Relaxed point defects in PoTe3Cd4 (I-42m)

Each is one defect in a periodic cell, named by the atoms that it adds and removes. Nearby atoms may have rearranged, and its site needn't be the most stable one. Unless it was free, the lattice is the bulk crystal's, which may come from another functional.

One Cd vacancy (Cd31Po8Te24), relaxed in r2SCAN+rVV10:
63
Lattice="-13.1263 0 0 0 -13.1263 0 19.6894 19.6894 13.128" pbc="T T T"
Te -3.254 -9.854 0
Po -6.591 -6.591 0.017
Te -9.854 -3.254 0
Te -3.255 -3.255 0.011
Te -10.041 -10.041 0.159
Po 0.243 0.243 0.254
Cd -8.342 -8.342 1.597
Cd -1.569 -1.569 1.579
Cd -1.601 -8.317 1.744
Cd -4.889 -4.889 1.661
Cd 1.667 -4.892 1.66
Cd -8.317 -1.601 1.744
Cd -4.892 1.667 1.66
Te 3.115 0.162 3.097
Te 0.162 3.115 3.097
Te -3.27 -6.577 3.274
Te 3.27 -6.591 3.273
Te -6.577 -3.27 3.274
Te 0.002 -3.257 3.274
Te -3.257 0.002 3.274
Te -6.591 3.27 3.273
Cd 1.691 -1.523 4.803
Cd 4.866 1.517 4.802
Cd -1.523 1.691 4.803
Cd 1.517 4.866 4.802
Cd 4.938 -4.965 4.883
Cd -1.595 -4.948 4.888
Cd -4.948 -1.595 4.888
Cd -4.965 4.938 4.883
Po 3.266 -3.264 6.546
Te -0.001 -0.001 6.533
Po -3.264 3.266 6.546
Po 3.287 3.287 6.526
Te 6.542 0.015 6.551
Te 0.015 6.542 6.551
Te 6.565 6.565 6.562
Po 9.84 9.84 6.566
Cd 1.614 1.614 8.195
Cd 8.167 1.618 8.237
Cd 4.943 4.943 8.229
Cd 11.503 4.963 8.236
Cd 1.618 8.167 8.237
Cd 4.963 11.503 8.236
Cd 11.529 11.529 8.226
Cd 8.169 8.169 8.266
Te 13.132 3.278 9.845
Te 3.278 13.132 9.845
Te 6.577 3.314 9.874
Te 3.314 6.577 9.874
Te 9.841 6.556 9.876
Te 6.556 9.841 9.876
Te 13.112 9.833 9.858
Te 9.833 13.112 9.858
Cd 14.794 4.905 11.471
Cd 11.366 8.325 11.534
Cd 8.325 11.366 11.534
Cd 14.806 11.443 11.47
Cd 4.905 14.794 11.471
Cd 11.443 14.806 11.47
Cd 8.13 5.003 11.574
Cd 5.003 8.13 11.574
Po 13.093 6.566 13.126
Po 6.566 13.093 13.126
